Relaxed structures from a DFT study of these cases:
- Br in place of one Si atom in the top plane of the Si-terminated ZrSi2(021) surface; axes c < a < b
- Br in place of one Si atom 0.4 Å below the Si-terminated ZrSi2(021) surface; axes c < a < b
- Br in place of one Si atom 5.3 Å below the Si-terminated ZrSi2(021) surface; axes c < a < b
- Br in place of one Si atom 5.6 Å below the Si-terminated ZrSi2(021) surface; axes c < a < b

They can include metastable forms, forms that only their symmetry keeps from distorting, and reference structures, such as a clean host or a free molecule. Many lattices were held, and may come from another functional. Learned potentials proposed many of the starting structures, and made any amorphous part.

A slab (1 Br, 31 Si and 16 Zr atoms), relaxed in rev-vdW-DF2 with the first 16 atoms held:
48
Lattice="8.4584 0 0 -1.6152 7.2137 0 0 0 25.7" pbc="T T F"
Si 7.926 1.775 5.5
Si 7.119 5.381 5.5
Si 4.59 1.028 5.852
Si 3.782 4.634 5.852
Zr 1.922 0.43 6.544
Zr 1.115 4.037 6.544
Zr 6.049 3.248 6.8
Zr 5.241 6.855 6.8
Si 3.381 2.651 7.493
Si 2.574 6.258 7.493
Si 0.045 1.904 7.844
Si -0.763 5.511 7.844
Si 6.331 1.417 8.789
Si 5.524 5.024 8.789
Si 2.995 0.67 9.141
Si 2.187 4.277 9.141
Zr 0.326 0.073 9.842
Zr -0.48 3.681 9.844
Zr 4.462 2.892 10.139
Zr 3.654 6.501 10.138
Si 1.799 2.298 10.803
Si 0.992 5.906 10.801
Si 6.894 1.546 11.131
Si 6.078 5.15 11.133
Si 4.75 1.065 12.117
Si 3.917 4.666 12.118
Si 1.398 0.315 12.463
Si 0.596 3.924 12.457
Zr 6.388 3.325 13.114
Zr 5.573 6.934 13.115
Zr 2.875 2.521 13.437
Zr 2.056 6.164 13.437
Si 0.207 1.939 14.095
Si -0.605 5.552 14.093
Si 4.556 4.807 14.447
Si 5.351 1.205 14.473
Si 2.391 4.321 15.399
Si 3.3 0.743 15.583
Si 7.447 3.548 15.802
Si 6.619 7.182 15.754
Zr 4.759 3.005 16.403
Zr 3.97 6.531 16.402
Zr 1.264 2.163 16.732
Zr 0.462 5.803 16.723
Si 6.305 5.192 17.229
Si 7.059 1.587 17.269
Si 2.644 4.377 17.735
Br 1.829 0.409 18.788

A slab (1 Br, 31 Si and 16 Zr atoms), relaxed in rev-vdW-DF2 with the first 16 atoms held:
48
Lattice="8.4584 0 0 -1.6152 7.2137 0 0 0 25.7" pbc="T T F"
Si 7.926 1.775 5.5
Si 7.119 5.381 5.5
Si 4.59 1.028 5.852
Si 3.782 4.634 5.852
Zr 1.922 0.43 6.544
Zr 1.115 4.037 6.544
Zr 6.049 3.248 6.8
Zr 5.241 6.855 6.8
Si 3.381 2.651 7.493
Si 2.574 6.258 7.493
Si 0.045 1.904 7.844
Si -0.763 5.511 7.844
Si 6.331 1.417 8.789
Si 5.524 5.024 8.789
Si 2.995 0.67 9.141
Si 2.187 4.277 9.141
Zr 0.323 0.073 9.846
Zr -0.486 3.68 9.848
Zr 4.457 2.897 10.145
Zr 3.656 6.497 10.144
Si 1.792 2.297 10.803
Si 0.986 5.907 10.8
Si 6.89 1.544 11.132
Si 6.076 5.151 11.135
Si 4.75 1.066 12.131
Si 3.931 4.67 12.131
Si 1.4 0.321 12.43
Si 0.594 3.918 12.43
Zr 6.37 3.323 13.114
Zr 5.564 6.931 13.113
Zr 2.856 2.532 13.433
Zr 2.067 6.153 13.414
Si 0.153 1.931 14.135
Si -0.598 5.55 14.071
Si 5.348 1.201 14.499
Si 4.544 4.809 14.503
Si 3.19 0.727 15.425
Si 2.359 4.31 15.402
Si 7.462 3.689 15.672
Si 6.714 7.066 15.661
Zr 4.745 2.981 16.491
Zr 3.928 6.544 16.501
Zr 1.243 2.179 16.653
Zr 0.501 5.793 16.673
Si 6.354 5.219 17.305
Si 2.65 4.354 17.725
Si 3.414 0.796 17.766
Br 6.861 1.535 17.925

A slab (1 Br, 31 Si and 16 Zr atoms), relaxed in rev-vdW-DF2 with the first 16 atoms held:
48
Lattice="8.4584 0 0 -1.6152 7.2137 0 0 0 25.7" pbc="T T F"
Si 7.926 1.775 5.5
Si 7.119 5.381 5.5
Si 4.59 1.028 5.852
Si 3.782 4.634 5.852
Zr 1.922 0.43 6.544
Zr 1.115 4.037 6.544
Zr 6.049 3.248 6.8
Zr 5.241 6.855 6.8
Si 3.381 2.651 7.493
Si 2.574 6.258 7.493
Si 0.045 1.904 7.844
Si -0.763 5.511 7.844
Si 6.331 1.417 8.789
Si 5.524 5.024 8.789
Si 2.995 0.67 9.141
Si 2.187 4.277 9.141
Zr 0.338 0.074 9.851
Zr -0.511 3.675 9.853
Zr 4.463 2.891 10.166
Zr 3.65 6.503 10.16
Si 1.815 2.438 10.69
Si 1.064 5.786 10.694
Si 6.861 1.528 11.148
Si 6.047 5.154 11.147
Si 4.741 1.052 12.191
Si 3.924 4.681 12.18
Br 1.349 0.307 12.535
Si 0.535 3.912 12.475
Zr 6.314 3.311 13.14
Zr 5.515 6.917 13.183
Zr 2.806 2.563 13.447
Zr 2.001 6.097 13.454
Si 0.028 2.103 14.297
Si -0.695 5.328 14.297
Si 5.352 1.211 14.56
Si 4.535 4.8 14.556
Si 2.341 4.315 15.444
Si 3.169 0.713 15.453
Si 6.554 7.152 15.84
Si 7.312 3.536 16.013
Zr 4.624 2.938 16.513
Zr 3.833 6.544 16.498
Zr 1.232 2.156 16.715
Zr 0.419 5.786 16.718
Si 7.074 1.508 17.425
Si 6.236 5.256 17.433
Si 3.385 0.757 17.797
Si 2.563 4.368 17.782

A slab (1 Br, 31 Si and 16 Zr atoms), relaxed in rev-vdW-DF2 with the first 16 atoms held:
48
Lattice="8.4584 0 0 -1.6152 7.2137 0 0 0 25.7" pbc="T T F"
Si 7.926 1.775 5.5
Si 7.119 5.381 5.5
Si 4.59 1.028 5.852
Si 3.782 4.634 5.852
Zr 1.922 0.43 6.544
Zr 1.115 4.037 6.544
Zr 6.049 3.248 6.8
Zr 5.241 6.855 6.8
Si 3.381 2.651 7.493
Si 2.574 6.258 7.493
Si 0.045 1.904 7.844
Si -0.763 5.511 7.844
Si 6.331 1.417 8.789
Si 5.524 5.024 8.789
Si 2.995 0.67 9.141
Si 2.187 4.277 9.141
Zr 0.33 0.053 9.82
Zr -0.481 3.702 9.82
Zr 4.448 2.892 10.135
Zr 3.637 6.493 10.135
Si 1.768 2.302 10.785
Si 0.962 5.89 10.787
Si 6.068 5.147 11.144
Si 7.161 1.606 11.163
Si 3.911 4.668 12.146
Br 4.624 1.034 12.228
Si 1.319 0.294 12.465
Si 0.52 3.906 12.466
Zr 6.343 3.299 13.14
Zr 5.54 6.936 13.134
Zr 2.759 2.558 13.438
Zr 1.955 6.076 13.446
Si 0.187 1.939 14.098
Si -0.678 5.528 14.089
Si 4.517 4.804 14.53
Si 5.927 1.327 14.977
Si 3.377 0.758 15.407
Si 2.355 4.314 15.448
Si 7.398 3.577 15.861
Si 6.599 7.134 15.857
Zr 1.259 2.143 16.621
Zr 4.653 2.997 16.558
Zr 0.445 5.804 16.641
Zr 3.864 6.494 16.563
Si 7.072 1.574 17.366
Si 6.314 5.191 17.394
Si 3.365 0.758 17.764
Si 2.53 4.35 17.79
